Relaxed point defects in Ho2Ge2O7 (P41212)

Each is one defect in a periodic cell, named by the atoms that it adds and removes. Nearby atoms may have rearranged, and its site needn't be the most stable one. Unless it was free, the lattice is the bulk crystal's, which may come from another functional.

One O vacancy (Ge16Ho16O55, charge +2), loosely relaxed in r2SCAN:
87
Lattice="6.7779 6.7779 0 -6.7779 6.7779 0 0 0 12.3509" pbc="T T T"
O 2.019 8.791 0.001
O 2.169 5.836 0.549
O -4.615 5.961 0.54
O -0.441 4.473 0.868
O -0.405 11.269 0.873
Ho -2.547 5.805 1.404
Ho 4.249 5.826 1.385
Ge 0.681 5.732 1.465
O -0.528 6.995 1.532
O 6.219 7.021 1.527
O -2.856 10.403 1.536
Ge 0.683 12.568 1.468
O -2.895 3.636 1.552
Ge 2.684 9.137 1.619
Ho -0.808 9.157 1.638
Ho -0.914 2.407 1.66
O 3.816 7.883 2.218
O -2.878 7.875 2.334
Ge -3.897 9.317 2.382
O 1.17 2.336 2.487
O 1.213 9.189 2.568
O 1.356 5.349 3.081
O -5.406 5.45 3.078
O -2.397 5.52 3.617
O 4.398 5.559 3.615
O -1.107 2.931 3.978
O -1.105 9.669 3.986
O -3.691 9.696 4.241
Ho -2.311 7.502 4.538
Ho 4.372 7.634 4.496
Ge -2.315 10.85 4.501
Ge -2.374 4.056 4.564
O 3.15 9.625 4.63
O -0.244 0.513 4.695
Ge -5.745 6.089 4.701
Ge 1.087 6.05 4.698
O -0.189 7.247 4.689
Ho 0.877 2.501 4.8
Ho 0.996 9.292 4.775
O -4.477 7.241 5.283
O 2.323 7.19 5.298
O 1.064 4.564 5.642
O 0.95 11.385 5.629
O -2.022 4.761 6.174
O -2.196 11.357 6.176
O 4.605 7.727 6.724
O -2.215 7.839 6.709
O 0.462 2.302 7.067
O 0.409 9.103 7.052
Ho -4.279 7.654 7.55
Ho 2.512 7.774 7.578
Ge -0.69 1.035 7.651
O -6.268 6.535 7.655
O 0.469 6.59 7.663
Ge -0.729 7.866 7.654
O 2.847 9.93 7.717
Ge -2.723 4.406 7.785
Ho 0.725 4.469 7.814
Ge 4.073 4.464 7.85
Ho 0.856 11.15 7.858
O 2.922 3.086 8.114
O -3.848 5.672 8.375
O 2.889 5.671 8.363
O -1.259 4.382 8.732
O -1.218 11.176 8.738
O -1.325 1.377 9.275
O -1.429 8.134 9.271
O 2.411 7.993 9.783
O -4.444 7.948 9.868
Ge 2.543 2.88 9.971
O 1.1 3.902 10.017
O 1.105 10.593 10.137
Ho -4.371 5.863 10.693
Ho 2.381 5.972 10.716
Ge 2.361 9.462 10.735
O -3.14 3.883 10.803
O 3.626 3.922 10.821
O 0.219 6.249 10.819
O 0.243 12.996 10.821
Ho -0.972 4.23 10.944
Ge -1.044 7.46 10.886
Ge 5.792 7.462 10.883
Ho -0.952 11.026 10.965
O -2.305 6.338 11.481
O 4.493 6.374 11.477
O -0.813 2.164 11.812
O -0.939 8.946 11.804

One Ho vacancy (Ge16Ho15O56, charge -3), loosely relaxed in r2SCAN:
87
Lattice="6.7779 6.7779 0 -6.7779 6.7779 0 0 0 12.3509" pbc="T T T"
O -4.647 5.694 0.511
O 2.121 5.946 0.57
O -0.356 4.475 0.832
O -0.562 11.366 0.831
Ho 4.259 5.749 1.432
Ho -2.551 5.849 1.431
O -2.831 3.649 1.539
Ge 0.627 5.845 1.509
Ge 0.647 12.476 1.463
O 6.323 7.062 1.574
Ge -4.12 9.142 1.645
Ge 2.75 9.124 1.602
Ho -0.854 2.426 1.672
O 3.679 3.731 1.653
O -0.672 6.977 1.653
O 3.936 7.9 2.211
O -3.341 7.707 2.304
O 1.145 2.492 2.558
O 1.35 9.076 2.58
O 1.344 5.444 3.111
O 1.29 12.116 3.104
O 4.391 5.603 3.648
O -2.406 5.56 3.676
O -1.099 2.957 3.996
O -1.099 9.768 4.221
Ho -2.312 7.767 4.301
Ho 4.401 7.661 4.485
Ge -2.348 4.09 4.609
Ho 0.967 9.341 4.626
O -3.651 9.7 4.605
Ge -2.373 10.904 4.588
O -0.213 0.52 4.719
Ho 1.001 2.534 4.74
Ge -5.703 6.1 4.701
Ge 1.054 6.093 4.734
O 3.176 9.654 4.72
O -0.199 7.309 4.784
O -4.442 7.248 5.253
O 2.351 7.19 5.302
O 0.992 4.594 5.654
O 1.03 11.41 5.667
O -1.97 4.696 6.245
O 4.619 4.877 6.21
O -2.182 7.794 6.551
O 4.63 7.808 6.719
O 0.476 2.301 7.069
O 0.451 9.071 7.077
Ge -0.7 7.76 7.484
Ho 2.53 7.773 7.549
Ge -0.656 1.037 7.637
O 0.547 6.526 7.576
Ho -4.165 7.768 7.562
O -6.225 6.55 7.688
O 2.883 3.164 7.792
Ge 4.076 4.447 7.845
O 2.866 9.931 7.808
Ge -2.684 4.4 7.852
Ho 0.87 4.381 7.874
Ho 0.862 11.15 7.86
O -3.815 5.686 8.372
O 2.945 5.706 8.436
O -1.207 11.105 8.749
O -1.184 4.332 8.751
O -1.554 7.784 9.059
O 5.417 8.108 9.252
O 2.345 8.003 9.75
O -4.371 8.001 9.784
O 1.127 10.663 10.147
O 1.095 3.8 10.154
Ge 2.369 2.694 10.748
O -3.13 3.914 10.666
Ho -4.381 5.928 10.687
Ho 2.383 5.962 10.735
O 0.216 6.195 10.702
Ge 2.366 9.489 10.689
O 3.61 3.936 10.802
Ge -1.051 7.416 10.75
O 0.235 13.041 10.794
Ge 5.748 7.458 10.884
Ho -0.978 4.248 10.983
Ho -0.967 10.966 11.065
O -2.295 6.319 11.465
O 4.461 6.383 11.48
O -0.808 8.92 11.507
O -0.948 2.168 11.802
O -4.713 8.742 12.339
O 2.261 8.741 12.283

One Ho vacancy (Ge16Ho15O56, charge -2, atomic moments summing to 0.9 μB), loosely relaxed in r2SCAN:
87
Lattice="6.7779 6.7779 0 -6.7779 6.7779 0 0 0 12.3509" pbc="T T T"
O -4.637 5.698 0.512
O 2.18 5.91 0.557
O -0.544 11.363 0.844
O -0.441 4.586 0.9
Ho 4.31 5.735 1.438
Ho -2.621 5.821 1.421
Ge 0.748 5.786 1.526
O -0.545 7.009 1.542
Ge 0.659 12.483 1.468
O -2.897 3.634 1.58
O 3.689 3.73 1.63
O 6.344 7.071 1.577
Ge -4.109 9.139 1.631
Ge 2.727 9.072 1.601
Ho -0.873 2.415 1.687
O 3.947 7.889 2.199
O -3.279 7.724 2.284
O 1.152 2.51 2.536
O 1.296 8.887 2.573
O 1.365 5.438 3.142
O 1.309 12.1 3.101
O -2.364 5.576 3.626
O 4.387 5.601 3.654
O -1.105 2.953 3.987
O -1.116 9.753 4.211
Ho -2.348 7.766 4.346
Ho 4.392 7.658 4.494
Ge -2.363 4.098 4.557
O -3.665 9.705 4.606
O 3.141 9.672 4.597
Ge -2.381 10.904 4.6
O -0.218 0.518 4.691
Ho 0.989 2.532 4.741
Ge -5.716 6.092 4.7
O -0.218 7.302 4.735
Ho 0.94 9.333 4.668
Ge 1.044 6.098 4.766
O -4.456 7.241 5.25
O 2.337 7.204 5.314
O 0.981 4.591 5.658
O 1.012 11.405 5.665
O -2.02 4.71 6.197
O 4.629 4.871 6.216
O -2.183 7.783 6.583
O 4.625 7.818 6.723
O 0.468 2.304 7.062
O 0.442 9.07 7.059
Ge -0.701 7.764 7.516
Ge -0.664 1.047 7.649
O 0.542 6.525 7.576
Ho -4.184 7.769 7.559
Ho 2.528 7.773 7.559
O -6.239 6.552 7.689
O 2.879 3.163 7.791
Ge -2.7 4.408 7.814
O 2.856 9.934 7.778
Ho 0.871 4.375 7.875
Ge 4.079 4.438 7.852
Ho 0.849 11.153 7.861
O -3.82 5.687 8.374
O 2.949 5.704 8.436
O -1.203 4.346 8.726
O -1.206 11.103 8.754
O -1.521 7.827 9.099
O -1.342 1.358 9.274
O -4.362 8.003 9.779
O 2.355 8.011 9.755
O 1.131 10.667 10.147
O 1.094 3.802 10.152
Ge 2.376 2.696 10.739
O -3.132 3.915 10.711
Ho -4.374 5.937 10.671
Ho 2.412 5.964 10.707
O 0.232 6.195 10.737
Ge 2.364 9.491 10.7
O 3.618 3.937 10.796
Ge -1.029 7.427 10.781
O 0.252 13.055 10.827
Ho -0.985 4.256 10.944
Ge 5.766 7.476 10.904
Ho -0.959 10.961 11.061
O -2.281 6.33 11.492
O 4.474 6.4 11.493
O -0.805 8.923 11.562
O -0.939 2.198 11.823
O -4.718 8.747 12.332
O 2.205 8.734 12.291

One Ge vacancy (Ge15Ho16O56, charge -4), loosely relaxed in r2SCAN:
87
Lattice="6.7779 6.7779 0 -6.7779 6.7779 0 0 0 12.3509" pbc="T T T"
O -4.628 5.744 0.515
O 2.084 5.825 0.659
O -0.436 4.483 0.93
O -0.513 11.233 0.873
Ho 4.232 5.762 1.348
O 6.239 7.003 1.445
Ge 0.641 12.485 1.404
O -2.87 3.615 1.547
Ho -2.548 5.786 1.468
Ge -4.071 9.1 1.543
Ge 2.71 9.106 1.51
Ho -0.903 2.386 1.637
O -0.577 6.954 1.643
O -2.88 10.383 1.59
Ge 0.662 5.708 1.716
Ho -0.89 9.125 1.803
O -2.985 7.852 2.199
O 3.835 7.865 2.168
O 1.186 2.387 2.415
O 1.234 9.21 2.433
O 1.33 12.218 3.022
O 1.231 5.345 3.327
O 4.398 5.552 3.568
O -2.46 5.547 3.687
O -1.124 2.934 3.912
O -1.098 9.782 4.021
O -0.229 7.312 4.549
Ho 4.337 7.63 4.459
O -3.661 9.656 4.494
Ge -2.414 10.872 4.544
O -0.287 0.508 4.557
Ge -2.359 4.055 4.581
O 3.149 9.637 4.614
Ho 0.979 2.487 4.669
Ge -5.789 6.088 4.653
Ho -2.371 7.663 4.674
Ho 0.973 9.241 4.801
Ge 0.918 6.098 5.142
O 2.348 7.209 5.15
O -4.561 7.239 5.207
O 0.915 4.378 5.615
O 0.947 11.394 5.571
O -2.035 4.657 6.225
O 4.512 4.8 6.174
O 4.615 7.793 6.671
O -2.364 7.894 6.659
O 0.868 9.142 6.894
O 0.452 2.268 7.034
O 0.803 6.36 7.024
Ho -4.185 7.784 7.531
Ho 2.444 7.763 7.501
Ge -0.665 0.988 7.598
O -6.279 6.465 7.573
Ho 0.882 4.406 7.842
Ho 0.914 11.03 7.798
Ge 4.075 4.425 7.87
Ge -2.634 4.462 7.893
O 2.843 3.182 8.003
O 3.041 9.91 8.113
O -3.802 5.713 8.404
O 3.006 5.713 8.51
O -1.16 11.172 8.683
O -1.13 4.444 8.78
O 5.466 8.064 9.243
O 2.346 7.968 9.722
O -4.613 7.989 9.752
O -1.849 8.696 9.827
O 1.164 10.623 10.127
O 1.156 3.904 10.217
Ge 2.489 9.497 10.548
Ge 2.492 2.725 10.59
Ho -4.409 5.966 10.67
Ho 2.343 6.005 10.75
O 0.14 6.352 10.663
O -3.08 3.976 10.774
O 3.616 4.057 10.922
Ge 5.761 7.44 10.885
Ge -1.126 7.57 10.934
Ho -0.971 10.72 10.867
O 0.168 12.925 10.897
Ho -0.915 4.322 10.983
O 4.387 6.516 11.534
O -2.312 6.357 11.575
O -0.868 2.187 11.77
O -0.613 8.863 12.051
O -4.525 8.727 12.221
O 2.303 8.729 12.182

One Ge vacancy (Ge15Ho16O56, charge -3, atomic moments summing to 0.8 μB), loosely relaxed in r2SCAN:
87
Lattice="6.7779 6.7779 0 -6.7779 6.7779 0 0 0 12.3509" pbc="T T T"
O -4.617 5.758 0.522
O 2.097 5.826 0.679
O -0.432 4.501 0.928
O -0.459 11.255 0.885
Ho -2.529 5.776 1.411
Ho 4.24 5.785 1.394
Ge 0.674 12.519 1.444
O -2.857 3.611 1.548
O 6.246 7.012 1.482
Ge -4.045 9.12 1.54
O -0.555 6.989 1.634
Ge 2.718 9.112 1.571
O -2.85 10.397 1.574
Ho -0.877 2.403 1.663
Ge 0.665 5.718 1.725
Ho -0.837 9.158 1.686
O -2.958 7.856 2.188
O 3.851 7.874 2.203
O 1.221 2.396 2.426
O 1.234 9.222 2.473
O -5.391 5.492 3.054
O 1.171 5.346 3.359
O -2.444 5.535 3.634
O 4.411 5.552 3.611
O -1.086 2.951 3.946
O -1.079 9.753 3.952
Ho -2.342 7.627 4.427
Ho 4.372 7.632 4.507
O -3.606 9.607 4.47
Ge -2.376 10.843 4.541
O -0.219 0.528 4.617
Ge -2.345 4.065 4.576
O -0.251 7.302 4.615
O 3.172 9.641 4.608
Ho 1.023 2.511 4.689
Ge -5.717 6.114 4.7
Ho 0.978 9.25 4.813
Ge 0.936 6.101 5.187
O 2.348 7.239 5.174
O -4.451 7.24 5.293
O 0.99 11.405 5.584
O 1.128 4.381 5.656
O -1.996 4.741 6.19
O 4.604 4.702 6.193
O -2.354 7.898 6.58
O 4.62 7.74 6.704
O 0.758 9.127 6.906
O 0.75 6.363 7.034
O 0.461 2.265 7.054
Ho 2.404 7.791 7.512
Ge -0.663 0.99 7.63
O -6.24 6.486 7.631
Ho -4.247 7.786 7.674
Ge -2.633 4.47 7.847
Ho 0.902 11.012 7.787
Ho 0.881 4.404 7.863
Ge 4.065 4.429 7.88
O 2.996 9.953 7.913
O 2.85 3.166 7.995
O -3.758 5.735 8.432
O 2.969 5.712 8.486
O -1.18 11.176 8.721
O -1.146 4.396 8.76
O 5.463 8.079 9.266
O -2.15 8.362 9.567
O 2.383 7.989 9.748
O -4.841 8.001 9.777
O 1.135 10.618 10.143
O 1.152 3.928 10.243
Ge 2.458 2.707 10.591
O 0.12 6.376 10.594
Ge 2.424 9.481 10.649
Ho -4.41 5.954 10.672
O -3.11 3.93 10.767
Ho 2.328 5.99 10.755
Ge -1.224 7.538 10.785
O 3.625 4.014 10.851
Ge 5.762 7.456 10.901
Ho -0.977 10.917 10.907
O 0.173 12.941 10.927
Ho -0.946 4.314 10.964
O 4.413 6.458 11.535
O -2.305 6.293 11.563
O -0.888 2.189 11.802
O -0.812 8.906 11.865
O -4.493 8.713 12.225
O 2.19 8.735 12.267

One interstitial O atom (Ge16Ho16O57, charge -2), loosely relaxed in r2SCAN:
89
Lattice="6.7779 6.7779 0 -6.7779 6.7779 0 0 0 12.3509" pbc="T T T"
O 1.893 2.233 0.06
O -4.62 5.8 0.53
O 2.162 5.669 0.559
O -0.489 4.456 0.903
O -0.497 11.254 0.872
Ge 0.657 5.711 1.44
Ho -2.557 5.772 1.363
Ho 4.232 5.784 1.405
O -0.533 7.001 1.441
Ge 0.657 12.509 1.418
O 6.245 7.004 1.491
Ge 2.784 9.038 1.629
Ge -4.075 9.129 1.64
Ho -0.902 9.164 1.558
Ho -0.832 2.385 1.69
O -2.864 3.608 1.714
O -2.896 10.418 1.758
O -2.997 7.832 2.252
O 3.888 7.824 2.355
O 1.228 9.149 2.449
O 1.223 2.371 2.609
O 1.291 5.418 3.092
O 1.315 12.202 3.056
O -2.415 5.573 3.609
O 4.384 5.557 3.651
O -1.099 9.7 3.935
O -1.08 2.95 3.999
Ge -2.374 4.072 4.508
Ho -2.407 7.623 4.527
Ge -2.358 10.829 4.538
O -0.248 7.299 4.649
Ho 4.38 7.612 4.551
O -3.62 9.614 4.646
O 3.147 9.63 4.584
O -0.232 0.529 4.678
Ge -5.756 6.083 4.684
Ge 1.005 6.077 4.721
Ho 0.979 9.29 4.708
Ho 0.989 2.526 4.801
O -4.488 7.186 5.315
O 2.272 7.207 5.294
O 0.941 11.363 5.584
O 0.97 4.603 5.667
O -2.051 4.765 6.129
O 4.708 4.718 6.174
O 4.587 7.74 6.768
O -2.183 7.764 6.784
O 0.402 9.061 7.032
O 0.402 2.293 7.085
Ho -4.27 7.774 7.632
Ho 2.475 7.783 7.61
O 2.83 9.947 7.601
Ge -0.706 1.019 7.7
O 2.823 3.158 7.731
Ge -2.729 4.412 7.74
O -6.257 6.543 7.688
O 0.461 6.537 7.719
Ge 4.035 4.425 7.811
Ge -0.713 7.843 7.754
Ho 0.83 11.148 7.829
Ho 0.833 4.376 7.914
O -3.804 5.697 8.354
O 2.902 5.695 8.362
O -1.277 4.29 8.711
O -1.241 11.141 8.7
O 5.427 8.072 9.325
O -1.276 8.23 9.395
O 2.3 8.017 9.748
O -4.388 7.998 9.843
O 1.131 10.741 9.97
O 1.042 3.809 10.144
O 3.576 3.999 10.624
Ho -4.376 5.838 10.648
Ho 2.364 5.991 10.702
Ge 2.373 2.729 10.758
O -3.328 3.812 10.897
Ho -1.107 4.227 10.937
O 0.185 6.238 10.93
Ge 2.065 9.384 10.873
Ho -0.971 10.805 10.911
O 0.22 12.981 10.935
Ge 5.734 7.415 10.967
Ge -0.994 7.586 11.101
O -2.269 6.211 11.447
O 4.462 6.29 11.51
O 0.336 9.006 11.588
O -0.977 2.156 11.844
O -1.998 8.827 11.98
O 2.699 8.429 12.334

One interstitial O atom (Ge16Ho16O57, charge -1, atomic moments summing to 0.9 μB), loosely relaxed in r2SCAN:
89
Lattice="6.7779 6.7779 0 -6.7779 6.7779 0 0 0 12.3509" pbc="T T T"
O 1.992 2.133 0.03
O 2.161 5.697 0.547
O -4.62 5.778 0.53
O -0.48 4.447 0.897
O -0.483 11.243 0.869
Ge 0.657 5.711 1.436
Ho -2.557 5.771 1.388
Ho 4.229 5.779 1.413
O -0.546 6.993 1.412
Ge 0.662 12.504 1.431
O 6.242 6.995 1.49
Ge -4.076 9.131 1.649
Ho -0.875 9.161 1.63
Ho -0.847 2.379 1.696
O -2.864 3.611 1.687
Ge 2.765 9.067 1.665
O -2.886 10.411 1.714
O -2.977 7.843 2.241
O 3.875 7.83 2.322
O 1.22 9.151 2.487
O 1.214 2.382 2.588
O 1.303 5.437 3.081
O 1.324 12.198 3.065
O -2.415 5.572 3.616
O 4.367 5.555 3.649
O -1.088 2.95 3.994
O -1.098 9.711 3.953
Ge -2.377 4.072 4.519
Ho -2.41 7.619 4.542
Ho 4.373 7.613 4.543
Ge -2.367 10.832 4.546
O -0.252 7.304 4.643
O -3.625 9.613 4.632
O 3.141 9.63 4.566
O -0.238 0.527 4.667
Ge -5.762 6.082 4.69
Ge 1.003 6.084 4.713
Ho 0.975 9.295 4.746
Ho 0.98 2.527 4.793
O -4.494 7.189 5.315
O 2.268 7.211 5.3
O 0.942 11.371 5.607
O 0.962 4.605 5.651
O -2.075 4.768 6.139
O 4.711 4.716 6.18
O 4.579 7.742 6.755
O -2.188 7.759 6.806
O 0.4 9.069 7.037
O 0.396 2.293 7.071
Ho -4.288 7.768 7.611
Ho 2.478 7.774 7.6
O 2.819 9.942 7.638
Ge -0.717 1.026 7.688
O 2.817 3.158 7.741
O -6.274 6.545 7.696
O 0.472 6.538 7.707
Ge -0.704 7.84 7.748
Ge -2.742 4.413 7.753
Ge 4.03 4.423 7.808
Ho 0.821 11.155 7.837
Ho 0.818 4.377 7.887
O -3.837 5.687 8.368
O 2.901 5.693 8.374
O -1.279 4.31 8.711
O -1.253 11.157 8.716
O 5.411 8.095 9.314
O -1.195 8.247 9.41
O -4.365 7.99 9.821
O 2.281 8.013 9.762
O 1.084 10.693 10.038
O 1.025 3.784 10.128
Ge 2.342 2.718 10.729
O 3.559 3.979 10.652
Ho -4.38 5.872 10.658
Ho 2.37 5.964 10.69
O -3.295 3.844 10.845
Ge 2.136 9.423 10.82
Ho -1.091 4.208 10.933
O 0.194 6.172 10.891
Ge 5.735 7.426 10.944
Ho -1.013 10.901 10.922
O 0.221 12.994 10.9
Ge -0.964 7.509 11.064
O -2.275 6.259 11.46
O 4.47 6.288 11.492
O -0.981 2.15 11.845
O 0.334 8.868 11.774
O -1.808 8.909 11.917
O 2.588 8.503 12.338

One interstitial Ho atom (Ge16Ho17O56, charge +3), loosely relaxed in r2SCAN:
89
Lattice="6.7779 6.7779 0 -6.7779 6.7779 0 0 0 12.3509" pbc="T T T"
O 2.589 2.604 0.014
Ho -5.624 7.897 0.015
O 1.997 8.741 0.009
O 2.19 5.775 0.617
O -4.661 5.98 0.573
O -0.273 11.174 0.84
O -0.478 4.444 0.901
Ho -2.494 5.84 1.418
Ho 4.271 5.88 1.416
O -2.976 3.677 1.525
Ge 0.688 5.678 1.514
O -0.499 6.961 1.532
O 6.371 6.993 1.5
Ho -0.801 9.114 1.645
Ge 2.649 9.134 1.622
Ge 0.709 12.373 1.646
O -2.585 10.555 1.745
Ho -1.06 2.499 1.803
Ge -3.876 9.407 1.92
O 1.181 2.263 2.208
O -2.876 7.929 2.165
O 3.846 7.93 2.22
O 1.206 9.182 2.589
O 1.252 5.244 3.151
O -5.339 5.37 3.209
O -2.421 5.561 3.619
O 4.416 5.61 3.677
O -1.096 2.99 3.97
O -3.737 9.683 4.028
O -1.114 9.664 4.014
Ho -2.364 7.604 4.476
Ho 4.358 7.644 4.536
Ge -2.4 10.82 4.451
O -0.212 0.556 4.646
Ge -2.388 4.101 4.582
O 3.151 9.651 4.634
Ho 0.961 2.55 4.728
O -0.227 7.243 4.7
Ge 1.041 6.035 4.754
Ge -5.739 6.117 4.803
Ho 0.968 9.283 4.801
O 2.294 7.202 5.284
O -4.466 7.261 5.349
O 1.086 4.549 5.697
O 0.901 11.388 5.675
O -1.991 4.757 6.188
O -2.39 11.137 6.19
O 4.636 7.652 6.702
O -2.204 7.835 6.671
O 0.507 2.286 7.019
O 0.449 9.047 7.085
Ge -0.635 1.014 7.573
Ho -4.202 7.71 7.641
Ho 2.529 7.716 7.568
Ge -0.718 7.793 7.613
O -6.196 6.54 7.727
O 0.488 6.524 7.662
O 2.898 9.901 7.738
Ge -2.652 4.361 7.793
Ho 0.891 11.109 7.837
Ge 4.064 4.348 7.931
Ho 0.848 4.386 7.893
O 2.926 3.009 8.343
O 2.906 5.634 8.357
O -3.764 5.654 8.404
O -1.141 11.17 8.697
O -1.192 4.335 8.756
O -1.367 1.418 9.172
O -1.503 8.005 9.219
O 2.432 7.954 9.78
O 1.175 3.883 10.198
O -4.481 7.929 10.182
O 1.175 10.592 10.156
Ge 2.644 2.876 10.457
O 3.801 4.162 10.609
Ho -4.251 5.685 10.571
Ho 2.364 5.953 10.732
Ge 5.633 7.457 10.732
Ge 2.382 9.397 10.748
O -3.073 3.771 10.837
O 0.211 6.255 10.848
Ge -1.076 7.437 10.856
O 0.25 13.115 10.874
Ho -0.909 4.252 10.955
Ho -0.875 11.017 10.958
O -2.306 6.267 11.469
O 4.433 6.468 11.529
O -0.762 2.085 11.807
O -0.99 8.936 11.76

One interstitial Ge atom (Ge17Ho16O56, charge +4), loosely relaxed in r2SCAN:
89
Lattice="6.7779 6.7779 0 -6.7779 6.7779 0 0 0 12.3509" pbc="T T T"
Ge 0.895 0.9 0.016
O 1.981 8.76 0
O 2.151 5.794 0.541
O -4.767 6.173 0.549
O -0.495 4.478 0.892
O -0.417 11.258 0.898
O -0.255 0.323 1.365
Ho 4.169 5.803 1.377
Ho -2.519 5.86 1.409
O -3.009 3.701 1.512
Ge 0.676 5.718 1.485
O -0.539 6.977 1.518
O -2.808 10.44 1.516
Ge 2.645 9.128 1.609
Ho -0.858 9.117 1.676
Ge 0.701 12.354 1.666
Ho -1.039 2.563 1.814
Ge -3.993 9.294 2.046
O -2.921 7.885 2.234
O 3.877 7.921 2.157
O 1.092 2.358 2.43
O 1.187 9.201 2.558
O 1.358 5.369 3.091
O -5.323 5.372 3.199
O -2.408 5.54 3.602
O 4.45 5.569 3.576
O -1.127 2.969 3.982
O -1.127 9.669 3.976
O -3.726 9.692 4.062
Ho -2.364 7.562 4.512
Ho 4.338 7.621 4.512
Ge -2.389 10.829 4.457
O -0.242 0.521 4.615
Ge -2.414 4.087 4.577
O 3.13 9.631 4.596
Ho 0.931 2.534 4.746
Ge 1.044 6.05 4.722
O -0.228 7.251 4.676
Ge -5.752 6.11 4.803
Ho 0.96 9.284 4.785
O 2.294 7.198 5.286
O -4.486 7.261 5.326
O 1.06 4.559 5.651
O 0.91 11.383 5.669
O 4.476 4.488 6.166
O -2.028 4.767 6.172
O 4.608 7.677 6.684
O -2.204 7.828 6.7
O 0.471 2.285 7.009
O 0.431 9.062 7.059
Ge -0.666 1.016 7.551
Ho -4.232 7.723 7.612
Ho 2.515 7.731 7.569
Ge -0.711 7.809 7.628
O -6.247 6.534 7.745
O 0.488 6.535 7.673
Ge -2.682 4.364 7.776
Ho 0.816 4.389 7.849
O 2.866 9.904 7.751
Ho 0.855 11.11 7.839
Ge 4.046 4.371 7.884
O 2.887 3.062 8.224
O -3.799 5.648 8.375
O 2.912 5.655 8.38
O -1.223 4.36 8.742
O -1.205 11.209 8.754
O -1.389 1.461 9.158
O -1.388 8.134 9.257
O 2.424 7.965 9.795
O -4.375 7.871 9.898
O 1.109 3.84 10.136
O 1.146 10.659 10.193
Ge 2.482 2.747 10.444
Ho -4.216 5.749 10.538
Ho 2.347 5.91 10.663
Ge 5.587 7.479 10.689
Ge 2.352 9.425 10.742
O -3.077 3.772 10.844
O 3.663 3.96 10.816
O 0.206 6.229 10.835
Ho -0.92 4.254 10.937
Ge -1.052 7.445 10.86
O -6.438 6.541 10.996
Ho -0.979 10.933 10.953
O 4.492 6.348 11.44
O -2.295 6.28 11.459
O -0.621 2.01 11.823
O -0.982 8.92 11.805
O 2.141 2.149 12.335

One interstitial Ge atom (Ge17Ho16O56, charge +2), loosely relaxed in r2SCAN:
89
Lattice="6.7779 6.7779 0 -6.7779 6.7779 0 0 0 12.3509" pbc="T T T"
O 2.01 8.764 0.01
Ge 1.343 1.349 0.139
O -4.61 5.496 0.532
O 2.18 5.814 0.562
O -0.487 4.436 0.894
O -0.442 11.235 0.863
Ho -2.548 5.76 1.415
Ho 4.261 5.829 1.421
Ge 0.678 5.693 1.453
O -0.526 6.965 1.526
Ge 0.695 12.441 1.502
O -2.89 3.588 1.592
O 6.257 6.973 1.609
Ge 2.652 9.123 1.631
Ho -0.824 9.128 1.651
O -2.708 10.466 1.679
Ho -1.025 2.414 1.78
O 3.794 7.874 2.248
O 1.178 2.31 2.311
O -2.923 7.872 2.27
Ge -3.874 9.376 2.306
O 1.19 9.222 2.578
O 1.324 5.291 3.078
O -5.329 5.492 3.103
O -2.387 5.509 3.617
O 4.398 5.551 3.68
O -1.103 2.93 3.99
O -1.142 9.63 4.041
O -3.738 9.691 4.175
Ho -2.334 7.507 4.535
Ho 4.363 7.604 4.536
Ge -2.383 4.056 4.585
O 3.148 9.616 4.643
Ge -2.348 10.827 4.562
O -0.235 0.52 4.694
Ge 1.069 6.026 4.689
Ge -5.734 6.098 4.728
O -0.201 7.23 4.663
Ho 0.896 2.492 4.822
Ho 0.976 9.264 4.794
O -4.473 7.243 5.322
O 2.302 7.178 5.284
O 1.04 4.549 5.636
O 0.913 11.375 5.618
O 4.455 4.483 6.246
O -2.03 4.779 6.175
O 4.621 7.704 6.732
O -2.19 7.822 6.71
O 0.449 2.304 7.034
O 0.448 9.072 7.062
Ge -0.664 1.023 7.631
Ho -4.231 7.704 7.638
Ho 2.521 7.745 7.57
O -6.22 6.55 7.688
O 0.491 6.56 7.68
Ge -0.703 7.836 7.653
O 2.899 9.914 7.719
Ge -2.673 4.394 7.8
Ho 0.831 4.427 7.837
Ho 0.907 11.144 7.831
Ge 4.065 4.372 7.996
O 2.863 3.059 8.162
O 2.917 5.686 8.348
O -3.798 5.656 8.41
O -1.202 4.378 8.736
O -1.108 11.163 8.678
O -1.297 1.427 9.265
O -1.421 8.105 9.269
O 2.424 7.975 9.778
O -4.441 7.945 9.943
O 1.133 3.963 10.037
O 1.175 10.572 10.136
Ge 2.527 2.881 10.342
O 3.779 4.116 10.414
Ho -4.33 5.775 10.665
Ho 2.389 5.974 10.698
Ge 2.402 9.424 10.749
O -3.042 3.779 10.835
Ge 5.778 7.422 10.815
O 0.244 12.967 10.782
Ho -0.888 4.243 10.938
O 0.213 6.26 10.88
Ge -1.071 7.445 10.893
Ho -0.892 10.977 10.934
O -2.322 6.309 11.491
O 4.468 6.483 11.533
O -0.522 2.065 11.838
O -1.001 8.935 11.808
O 2.318 2.8 12.174
